Relaxed structures: Fm-3m ZrO2(110) on Cmc21 Ge2ON2(110)

3 cells of ZrO2(110) on 2 of Ge2ON2(110), with [001] along [001]; the film is strained by +1.5% and +0.6% in the plane and −0.8% along its normal. The learned potential PET-MAD placed the film on the substrate, for up to three pairs of terminations. DFT then relaxed up to 6 Å on each side of the interface, with the rest of the substrate held and the rest of the film rigid, and the same atoms of each slab alone.

The interface (32 Ge, 32 N, 82 O and 33 Zr atoms), relaxed in r2SCAN+rVV10:
179
Lattice="5.1091 0 0 0 10.9336 0 0 0 51.2" pbc="T T F"
N 0.735 2.428 6.739
N 0.735 7.895 6.739
Ge 2.362 2.766 7.166
O 3.079 4.341 7.176
Ge 2.362 8.233 7.166
O 3.079 9.808 7.176
N 3.353 1.556 8.013
N 3.353 7.023 8.013
Ge 0.048 1.735 8.244
Ge 0.048 7.202 8.244
Ge 2.573 5.447 8.49
Ge 2.573 10.914 8.49
N 0.78 0.107 8.747
N 0.78 5.574 8.747
O 0.376 2.779 9.661
O 0.376 8.246 9.661
Ge 0.019 4.463 9.997
N 3.333 4.806 10.017
Ge 0.019 9.93 9.997
N 3.333 10.273 10.017
N 0.777 4.809 11.627
N 0.777 10.276 11.627
Ge 2.571 5.132 11.653
Ge 2.571 10.599 11.653
O 3.016 1.32 12.058
O 3.016 6.787 12.058
N 3.332 4.025 12.897
N 3.332 9.491 12.897
Ge 0.016 4.192 13.174
Ge 0.016 9.659 13.174
Ge 2.571 2.423 13.357
Ge 2.571 7.89 13.357
N 0.777 2.591 13.634
N 0.777 8.058 13.634
O 0.462 5.295 14.472
O 0.462 10.762 14.472
Ge 0.016 1.484 14.878
N 3.332 1.806 14.904
Ge 0.016 6.951 14.878
N 3.332 7.273 14.904
N 0.777 1.789 16.516
Ge 2.571 2.111 16.542
N 0.777 7.256 16.516
Ge 2.571 7.578 16.542
O 3.016 3.766 16.947
O 3.016 9.233 16.947
N 3.332 1.004 17.786
N 3.332 6.471 17.786
Ge 0.016 1.171 18.062
Ge 0.016 6.638 18.062
Ge 2.571 4.87 18.246
Ge 2.571 10.336 18.246
N 0.777 5.037 18.523
N 0.777 10.504 18.523
O 0.462 2.275 19.361
O 0.462 7.742 19.361
Ge 0.016 3.93 19.767
N 3.326 4.253 19.812
Ge 0.016 9.397 19.767
N 3.338 9.71 19.776
N 0.756 4.289 21.413
N 0.8 9.684 21.384
Ge 2.578 10.073 21.395
Ge 2.562 4.576 21.452
O 2.897 0.852 21.651
O 3 6.233 21.84
N 3.364 8.993 22.647
N 3.285 3.478 22.769
Ge 5.104 3.642 22.939
Ge 0.049 9.121 22.949
Ge 2.536 1.788 23.103
Ge 2.616 7.382 23.128
N 0.745 2.058 23.36
N 0.822 7.536 23.466
O 0.629 10.299 24.129
O 0.401 4.692 24.341
N 3.24 0.939 24.538
Ge 5.037 0.932 24.543
Ge 5.095 6.422 24.656
N 3.353 6.888 24.694
O 0.635 1.313 26.135
O 0.769 6.463 26.247
O 3.771 9.475 26.393
Zr 2.522 0.224 26.511
Zr 2.532 4.046 26.603
Zr 2.594 7.755 26.59
O 1.313 9.415 26.637
O 3.278 2.252 26.836
O 3.362 5.772 26.955
O 1.006 3.969 27.759
Zr 5.104 9.488 28.129
O 3.84 0.249 28.264
Zr 4.899 2.084 28.25
Zr 4.978 5.896 28.292
O 3.902 7.765 28.298
O 1.296 0.462 28.351
O 1.337 7.514 28.388
O 3.759 3.973 28.455
O 1.058 2.366 30.002
O 1.081 5.597 30.02
O 1.06 9.464 30.041
Zr 2.471 0.293 30.08
O 3.642 2.075 30.074
Zr 2.519 3.98 30.148
O 3.656 5.898 30.08
Zr 2.499 7.699 30.094
O 3.587 9.469 30.159
O 1.233 0.345 31.858
O 3.8 0.345 31.858
Zr 5.071 2.168 31.858
O 1.233 3.99 31.858
O 3.8 3.989 31.858
Zr 5.071 5.813 31.858
O 1.233 7.634 31.858
O 3.8 7.634 31.858
Zr 5.071 9.457 31.858
Zr 2.516 0.346 33.641
O 1.245 2.167 33.641
O 3.787 2.167 33.641
Zr 2.516 3.991 33.641
O 1.245 5.812 33.641
O 3.787 5.812 33.641
Zr 2.516 7.635 33.641
O 1.245 9.456 33.641
O 3.787 9.457 33.641
O 1.233 0.345 35.424
O 3.8 0.345 35.423
Zr 5.071 2.168 35.424
O 1.233 3.99 35.424
O 3.8 3.989 35.423
Zr 5.071 5.813 35.424
O 1.233 7.634 35.424
O 3.8 7.634 35.423
Zr 5.071 9.457 35.424
Zr 2.516 0.346 37.206
O 1.245 2.167 37.206
O 3.787 2.167 37.206
Zr 2.516 3.991 37.206
O 1.245 5.812 37.206
O 3.787 5.812 37.206
Zr 2.516 7.635 37.206
O 1.245 9.456 37.206
O 3.787 9.457 37.206
O 1.233 0.345 38.989
O 3.8 0.345 38.989
Zr 5.071 2.168 38.989
O 1.233 3.99 38.989
O 3.8 3.989 38.989
Zr 5.071 5.813 38.989
O 1.233 7.634 38.989
O 3.8 7.634 38.989
Zr 5.071 9.457 38.989
Zr 2.545 0.34 40.669
O 1.556 2.165 40.709
Zr 2.545 3.985 40.669
O 1.556 5.81 40.709
Zr 2.545 7.629 40.669
O 1.556 9.454 40.709
O 4.085 2.171 40.83
O 4.085 5.816 40.83
O 4.085 9.46 40.83
O 0.871 0.343 42.627
O 3.46 0.347 42.595
O 0.871 3.987 42.627
O 3.46 3.991 42.595
O 0.871 7.632 42.627
O 3.46 7.636 42.595
Zr 4.818 2.166 42.851
Zr 4.818 5.81 42.851
Zr 4.818 9.454 42.851
Zr 2.223 0.343 44.154
Zr 2.223 3.988 44.154
Zr 2.223 7.632 44.154
O 3.545 2.17 44.424
O 3.545 5.815 44.424
O 3.545 9.459 44.424
O 1.119 2.165 44.463
O 1.119 5.81 44.463
O 1.119 9.454 44.463

The strained slab of Fm-3m ZrO2(110) alone (66 O and 33 Zr atoms), relaxed in r2SCAN+rVV10:
99
Lattice="5.1091 0 0 0 10.9336 0 0 0 32" pbc="T T F"
O 1.471 2.171 7.017
O 3.902 2.17 6.98
O 1.47 5.816 7.017
O 3.901 5.814 6.981
O 1.47 9.458 7.017
O 3.901 9.461 6.98
Zr 2.776 0.348 7.278
Zr 2.776 3.992 7.278
Zr 2.774 7.637 7.279
Zr 0.18 2.17 8.583
Zr 0.18 5.815 8.583
Zr 0.18 9.459 8.583
O 1.51 0.348 8.823
O 4.1 0.348 8.824
O 1.509 3.993 8.823
O 4.1 3.992 8.824
O 1.509 7.637 8.824
O 4.099 7.637 8.823
O 0.945 2.171 10.597
O 0.946 5.815 10.597
O 0.945 9.46 10.597
Zr 2.478 0.347 10.738
O 3.475 2.17 10.713
Zr 2.478 3.992 10.738
O 3.475 5.815 10.711
Zr 2.478 7.636 10.738
O 3.475 9.459 10.712
O 1.222 0.348 12.432
O 3.789 0.348 12.432
Zr 5.061 2.171 12.432
O 1.222 3.993 12.432
O 3.789 3.992 12.432
Zr 5.061 5.816 12.432
O 1.222 7.637 12.432
O 3.789 7.637 12.432
Zr 5.061 9.46 12.432
Zr 2.506 0.349 14.215
O 1.235 2.17 14.214
O 3.777 2.171 14.215
Zr 2.506 3.994 14.215
O 1.235 5.815 14.214
O 3.777 5.815 14.215
Zr 2.506 7.638 14.215
O 1.235 9.459 14.214
O 3.777 9.46 14.215
O 1.222 0.348 15.997
O 3.789 0.348 15.997
Zr 5.061 2.171 15.997
O 1.222 3.993 15.997
O 3.789 3.992 15.997
Zr 5.061 5.816 15.997
O 1.222 7.637 15.997
O 3.789 7.637 15.997
Zr 5.061 9.46 15.997
Zr 2.506 0.349 17.78
O 1.235 2.17 17.78
O 3.777 2.171 17.78
Zr 2.506 3.994 17.78
O 1.235 5.815 17.78
O 3.777 5.815 17.78
Zr 2.506 7.638 17.78
O 1.235 9.459 17.78
O 3.777 9.46 17.78
O 1.222 0.348 19.563
O 3.789 0.348 19.562
Zr 5.061 2.171 19.563
O 1.222 3.993 19.563
O 3.789 3.992 19.562
Zr 5.061 5.816 19.563
O 1.222 7.637 19.563
O 3.789 7.637 19.562
Zr 5.061 9.46 19.563
Zr 2.534 0.343 21.242
Zr 2.534 3.988 21.242
Zr 2.534 7.632 21.242
O 1.545 2.168 21.282
O 1.545 5.813 21.282
O 1.545 9.457 21.282
O 4.074 2.174 21.404
O 4.074 5.819 21.404
O 4.074 9.463 21.404
O 0.86 0.346 23.201
O 3.45 0.35 23.169
O 0.86 3.991 23.201
O 3.45 3.994 23.169
O 0.86 7.635 23.201
O 3.45 7.638 23.169
Zr 4.808 2.168 23.425
Zr 4.808 5.813 23.425
Zr 4.808 9.457 23.425
Zr 2.212 0.346 24.727
Zr 2.212 3.991 24.727
Zr 2.212 7.635 24.727
O 1.109 2.168 25.037
O 3.535 2.173 24.998
O 1.109 5.813 25.037
O 3.535 5.818 24.998
O 1.109 9.457 25.037
O 3.535 9.462 24.998
